Relaxed structures from a DFT study of BF3 adsorbed on bare W(110)

They can include metastable forms and reference structures, such as a clean host or a free molecule. Learned potentials proposed many of the starting structures, and made any amorphous part.

A slab (BF3W64), relaxed in r2SCAN+rVV10 with the first 32 atoms held:
68
Lattice="10.9511 0 0 -3.6504 10.3248 0 0 0 24" pbc="T T F"
W 0.913 1.291 5
W 3.65 1.291 5
W 6.388 1.291 5
W 9.126 1.291 5
W 0 3.872 5
W 2.738 3.872 5
W 5.476 3.872 5
W 8.213 3.872 5
W -0.913 6.453 5
W 1.825 6.453 5
W 4.563 6.453 5
W 7.301 6.453 5
W -1.825 9.034 5
W 0.913 9.034 5
W 3.65 9.034 5
W 6.388 9.034 5
W 0 0 7.235
W 2.738 0 7.235
W 5.476 0 7.235
W 8.213 0 7.235
W -0.913 2.581 7.235
W 1.825 2.581 7.235
W 4.563 2.581 7.235
W 7.301 2.581 7.235
W -1.825 5.162 7.235
W 0.913 5.162 7.235
W 3.65 5.162 7.235
W 6.388 5.162 7.235
W -2.738 7.744 7.235
W 0 7.744 7.235
W 2.738 7.744 7.235
W 5.476 7.744 7.235
W 0.909 1.295 9.48
W 3.651 1.291 9.473
W 6.396 1.286 9.482
W 9.121 1.294 9.491
W 0.003 3.869 9.476
W 2.739 3.871 9.477
W 5.477 3.87 9.472
W 8.22 3.866 9.482
W -0.913 6.452 9.48
W 1.825 6.453 9.483
W 4.564 6.452 9.477
W 7.3 6.452 9.472
W -1.824 9.033 9.473
W 0.913 9.035 9.48
W 3.654 9.032 9.476
W 6.383 9.037 9.48
W 1.835 2.584 11.63
W 4.555 2.578 11.627
W -1.826 5.182 11.624
W 0.918 5.161 11.638
W 3.655 5.159 11.64
W 6.388 5.171 11.627
W -2.734 7.74 11.642
W 0.004 7.741 11.644
W 2.741 7.739 11.638
W 5.477 7.733 11.63
W -3.612 10.298 11.61
W -0.908 10.322 11.642
W 1.807 10.319 11.624
W -0.895 2.583 11.701
W 7.291 2.589 11.657
W 4.567 10.307 11.701
B 8.528 1.715 13.582
F 8.428 0.363 13.98
F 9.77 2.257 13.982
F 7.467 2.463 14.082

A slab (BF3W64), relaxed in rev-vdW-DF2 with the first 32 atoms held:
68
Lattice="10.9873 0 0 -3.6624 10.3589 0 0 0 24.0792" pbc="T T F"
W 0.916 1.295 5.016
W 3.662 1.295 5.016
W 6.409 1.295 5.016
W 9.156 1.295 5.016
W 0 3.885 5.016
W 2.747 3.885 5.016
W 5.494 3.885 5.016
W 8.24 3.885 5.016
W -0.916 6.474 5.016
W 1.831 6.474 5.016
W 4.578 6.474 5.016
W 7.325 6.474 5.016
W -1.831 9.064 5.016
W 0.916 9.064 5.016
W 3.662 9.064 5.016
W 6.409 9.064 5.016
W 0 0 7.259
W 2.747 0 7.259
W 5.494 0 7.259
W 8.24 0 7.259
W -0.916 2.59 7.259
W 1.831 2.59 7.259
W 4.578 2.59 7.259
W 7.325 2.59 7.259
W -1.831 5.179 7.259
W 0.916 5.179 7.259
W 3.662 5.179 7.259
W 6.409 5.179 7.259
W -2.747 7.77 7.259
W 0 7.77 7.259
W 2.747 7.77 7.259
W 5.494 7.77 7.259
W 0.908 1.299 9.51
W 3.662 1.295 9.501
W 6.413 1.29 9.507
W 9.16 1.292 9.52
W -0.004 3.886 9.505
W 2.745 3.884 9.507
W 5.492 3.885 9.501
W 8.247 3.883 9.507
W -0.916 6.476 9.504
W 1.831 6.474 9.51
W 4.578 6.476 9.507
W 7.325 6.474 9.501
W -1.833 9.065 9.499
W 0.914 9.064 9.505
W 3.66 9.068 9.505
W 6.403 9.069 9.51
W 7.288 2.616 11.644
W 2.752 0.004 11.659
W -0.92 2.606 11.732
W 1.849 2.597 11.659
W 4.573 2.592 11.674
W -1.832 5.189 11.664
W 0.912 5.185 11.672
W 3.659 5.182 11.676
W 6.405 5.183 11.674
W -0.005 7.772 11.673
W 2.741 7.77 11.672
W 5.493 7.75 11.659
W 8.238 7.763 11.659
W -3.656 10.354 11.684
W 1.822 10.357 11.664
W 4.561 10.357 11.732
B 9.778 0.854 13.647
F 8.514 0.316 14.035
F 9.865 2.227 14.035
F 10.829 0.112 14.19

A slab (BF3W64), relaxed in vdW-DF2 with the first 32 atoms held:
68
Lattice="11.2424 0 0 -3.7475 10.5994 0 0 0 24.6384" pbc="T T F"
W 0.937 1.325 5.133
W 3.747 1.325 5.133
W 6.558 1.325 5.133
W 9.369 1.325 5.133
W 0 3.975 5.133
W 2.811 3.975 5.133
W 5.622 3.975 5.133
W 8.431 3.975 5.133
W -0.937 6.625 5.133
W 1.873 6.625 5.133
W 4.684 6.625 5.133
W 7.495 6.625 5.133
W -1.874 9.274 5.133
W 0.937 9.274 5.133
W 3.747 9.274 5.133
W 6.558 9.274 5.133
W 0 0 7.427
W 2.811 0 7.427
W 5.622 0 7.427
W 8.431 0 7.427
W -0.937 2.65 7.427
W 1.873 2.65 7.427
W 4.684 2.65 7.427
W 7.495 2.65 7.427
W -1.874 5.299 7.427
W 0.937 5.299 7.427
W 3.747 5.299 7.427
W 6.558 5.299 7.427
W -2.811 7.95 7.427
W 0 7.95 7.427
W 2.811 7.95 7.427
W 5.622 7.95 7.427
W 0.93 1.33 9.733
W 3.746 1.324 9.724
W 6.563 1.319 9.733
W 9.372 1.322 9.745
W -0.004 3.975 9.73
W 2.81 3.975 9.731
W 5.62 3.975 9.724
W 8.44 3.972 9.733
W -0.937 6.626 9.73
W 1.874 6.625 9.734
W 4.684 6.625 9.731
W 7.495 6.626 9.724
W -1.875 9.275 9.722
W 0.935 9.274 9.73
W 3.745 9.278 9.73
W 6.551 9.279 9.733
W 2.805 0.006 11.935
W 4.679 2.65 11.947
W 1.892 2.656 11.934
W 7.454 2.679 11.917
W -1.87 5.307 11.937
W 0.935 5.307 11.947
W 6.557 5.304 11.947
W 2.803 7.949 11.947
W 5.622 7.931 11.934
W -0.006 7.954 11.948
W 8.424 7.953 11.935
W 1.868 10.593 11.937
W 11.239 0.002 11.951
W -0.938 2.665 12.014
W 3.744 5.302 11.951
W 4.67 10.595 12.014
B 10.055 0.839 14.054
F 8.72 0.341 14.345
F 10.08 2.265 14.344
F 11.015 0.161 14.784
